Relaxed structures from a DFT study of cyclo[CCHCHCHCH] adsorbed on Si-terminated HfSi(210) (axes b < c < a)

They can include metastable forms and reference structures, such as a clean host or a free molecule. Learned potentials proposed many of the starting structures, and made any amorphous part.

A slab (C5H4Hf24Si24), relaxed in rev-vdW-DF2 with the first 20 atoms held:
57
Lattice="11.48 0 0 -4.7718 9.3161 0 0 0 22.5" pbc="T T F"
Si 0.788 1.233 6
Si 4.815 4.577 6
Si -1.598 5.891 6
Si 2.429 9.235 6
Hf 9.566 1.217 6.156
Hf 3.223 2.393 6.156
Hf 7.18 5.875 6.156
Hf 0.837 7.051 6.156
Hf 6.514 2.595 6.669
Hf 0.172 3.771 6.669
Hf 4.129 7.253 6.669
Hf -2.214 8.428 6.669
Si 4.923 0.411 6.825
Si 8.95 3.754 6.825
Si 2.537 5.069 6.825
Si 6.564 8.412 6.825
Si 2.329 3.303 8.543
Si 7.395 4.618 8.543
Si -0.057 7.961 8.543
Si 5.009 9.276 8.543
Hf 2.301 9.273 8.732
Hf 0.752 1.107 8.762
Hf 4.689 4.605 8.751
Hf -1.649 5.77 8.754
Hf 9.175 2.479 9.243
Hf 1.633 5.998 9.216
Hf 4.057 1.325 9.281
Si 0.069 3.757 9.335
Hf 6.795 7.142 9.258
Si 4.073 7.175 9.338
Si 6.473 2.516 9.417
Si -2.303 8.413 9.355
Si 4.934 3.342 11.236
Hf 2.214 3.388 11.166
Hf 7.367 4.541 11.193
Si 2.597 7.946 11.204
Hf -0.143 8.017 11.198
Hf 5.002 9.177 11.186
Si -0.146 2.085 11.339
Si -2.532 6.732 11.362
Hf 1.526 0.042 11.618
Hf -0.79 4.747 11.617
Hf 4.35 5.889 11.604
Hf 6.743 1.179 11.897
Si 9.063 2.58 12.02
Si 1.616 5.866 12.039
Si 6.634 7.176 12.089
Si 3.745 1.322 12.172
C 5.022 1.152 13.541
H 0.343 8.201 13.543
C 0.874 9.168 13.619
C 5.974 2.089 14.055
H 5.825 3.163 14.137
C 6.959 0.007 14.163
C 7.144 1.383 14.438
H 2.896 8.526 14.373
H 8.033 1.822 14.884

A slab (C5H4Hf24Si24), relaxed in rev-vdW-DF2 with the first 20 atoms held:
57
Lattice="11.48 0 0 -4.7718 9.3161 0 0 0 22.5" pbc="T T F"
Si 0.788 1.233 6
Si 4.815 4.577 6
Si -1.598 5.891 6
Si 2.429 9.235 6
Hf 9.566 1.217 6.156
Hf 3.223 2.393 6.156
Hf 7.18 5.875 6.156
Hf 0.837 7.051 6.156
Hf 6.514 2.595 6.669
Hf 0.172 3.771 6.669
Hf 4.129 7.253 6.669
Hf -2.214 8.428 6.669
Si 4.923 0.411 6.825
Si 8.95 3.754 6.825
Si 2.537 5.069 6.825
Si 6.564 8.412 6.825
Si 2.329 3.303 8.543
Si 7.395 4.618 8.543
Si -0.057 7.961 8.543
Si 5.009 9.276 8.543
Hf 4.688 4.627 8.735
Hf 0.74 1.106 8.763
Hf -1.651 5.763 8.757
Hf 2.295 9.286 8.752
Hf 4.032 1.337 9.241
Hf 9.185 2.476 9.23
Hf 1.638 5.998 9.232
Si 0.075 3.758 9.34
Hf 6.778 7.133 9.281
Si 6.453 2.543 9.359
Si 4.058 7.198 9.374
Si -2.319 8.416 9.353
Hf 2.236 3.355 11.171
Hf -0.136 8.015 11.179
Hf 4.966 9.222 11.174
Si -0.141 2.092 11.34
Si 4.927 3.318 11.276
Hf 7.354 4.535 11.264
Si -2.514 6.757 11.325
Si 2.562 7.999 11.348
Hf 1.636 0.146 11.622
Hf 6.745 1.26 11.63
Hf -0.788 4.758 11.604
Hf 4.341 5.903 11.713
Si 9.06 2.54 12.026
Si 1.586 5.868 12.04
Si 4.016 1.213 12.067
Si 6.684 7.401 12.126
C 6.335 5.995 13.341
H 8.228 4.861 13.738
C 7.142 4.909 13.827
C 5.036 5.802 13.963
H 4.258 6.585 14.027
C 6.368 4.108 14.704
C 5.087 4.653 14.793
H 6.729 3.225 15.229
H 4.259 4.274 15.389

A slab (C5H4Hf24Si24), relaxed in rev-vdW-DF2 with the first 20 atoms held:
57
Lattice="11.48 0 0 -4.7718 9.3161 0 0 0 22.5" pbc="T T F"
Si 0.788 1.233 6
Si 4.815 4.577 6
Si -1.598 5.891 6
Si 2.429 9.235 6
Hf 9.566 1.217 6.156
Hf 3.223 2.393 6.156
Hf 7.18 5.875 6.156
Hf 0.837 7.051 6.156
Hf 6.514 2.595 6.669
Hf 0.172 3.771 6.669
Hf 4.129 7.253 6.669
Hf -2.214 8.428 6.669
Si 4.923 0.411 6.825
Si 8.95 3.754 6.825
Si 2.537 5.069 6.825
Si 6.564 8.412 6.825
Si 2.329 3.303 8.543
Si 7.395 4.618 8.543
Si -0.057 7.961 8.543
Si 5.009 9.276 8.543
Hf 2.305 9.282 8.729
Hf 0.733 1.107 8.769
Hf 4.688 4.604 8.752
Hf -1.647 5.774 8.765
Hf 4.04 1.339 9.24
Hf 1.641 5.988 9.231
Hf 6.8 7.139 9.248
Hf 9.17 2.466 9.281
Si 4.074 7.185 9.335
Si 6.462 2.522 9.428
Si 0.066 3.752 9.356
Si -2.309 8.422 9.352
Hf 2.273 3.353 11.177
Hf 7.346 4.618 11.161
Hf -0.146 8.009 11.175
Si 2.553 7.951 11.191
Hf 4.982 9.188 11.186
Si -0.111 2.106 11.378
Si 4.977 3.331 11.359
Si -2.531 6.772 11.359
Hf 1.604 0.111 11.63
Hf -0.711 4.859 11.6
Hf 4.376 5.903 11.597
Hf 6.799 1.204 11.906
Si 3.982 1.209 12.041
Si 9.152 2.818 12.076
Si 1.679 5.878 12.067
Si 6.649 7.234 12.064
H 4.576 9.094 13.441
C 8.45 0.428 13.539
C 8.454 1.866 13.531
C 7.202 2.278 14.094
C 2.441 9.292 14.103
H 6.87 3.31 14.204
H 2.159 8.259 14.288
C 6.451 1.123 14.439
H 5.472 1.115 14.911

A slab (C5H4Hf24Si24), relaxed in rev-vdW-DF2 with the first 20 atoms held:
57
Lattice="11.48 0 0 -4.7718 9.3161 0 0 0 22.5" pbc="T T F"
Si 0.788 1.233 6
Si 4.815 4.577 6
Si -1.598 5.891 6
Si 2.429 9.235 6
Hf 9.566 1.217 6.156
Hf 3.223 2.393 6.156
Hf 7.18 5.875 6.156
Hf 0.837 7.051 6.156
Hf 6.514 2.595 6.669
Hf 0.172 3.771 6.669
Hf 4.129 7.253 6.669
Hf -2.214 8.428 6.669
Si 4.923 0.411 6.825
Si 8.95 3.754 6.825
Si 2.537 5.069 6.825
Si 6.564 8.412 6.825
Si 2.329 3.303 8.543
Si 7.395 4.618 8.543
Si -0.057 7.961 8.543
Si 5.009 9.276 8.543
Hf 2.301 9.27 8.743
Hf 0.739 1.106 8.75
Hf 4.688 4.618 8.751
Hf -1.652 5.765 8.772
Hf 4.028 1.34 9.232
Hf 9.182 2.48 9.235
Hf 1.642 5.994 9.245
Si 6.451 2.522 9.338
Si 0.077 3.76 9.345
Hf 6.798 7.168 9.276
Si 4.067 7.191 9.355
Si -2.3 8.421 9.367
Hf 2.243 3.337 11.178
Hf 7.395 4.475 11.182
Hf -0.141 7.989 11.179
Si -0.149 2.092 11.288
Si 4.96 3.307 11.333
Si -2.526 6.715 11.322
Si 2.563 7.971 11.329
Hf 5.012 9.164 11.256
Hf 6.742 1.236 11.6
Hf -0.806 4.726 11.631
Hf 4.281 5.852 11.594
Hf 1.598 0.108 11.71
Si 4.02 1.191 12.04
Si 9.04 2.53 12.037
Si 1.577 5.84 12.071
Si 6.629 6.978 12.099
C 6.716 8.34 13.389
H 4.514 8.689 13.731
C 5.547 9.034 13.867
C -3.638 9.006 14.001
H -2.627 8.582 14.058
C 10.723 0.745 14.748
C 0.638 0.736 14.829
H 10.055 1.433 15.263
H 1.255 1.397 15.436
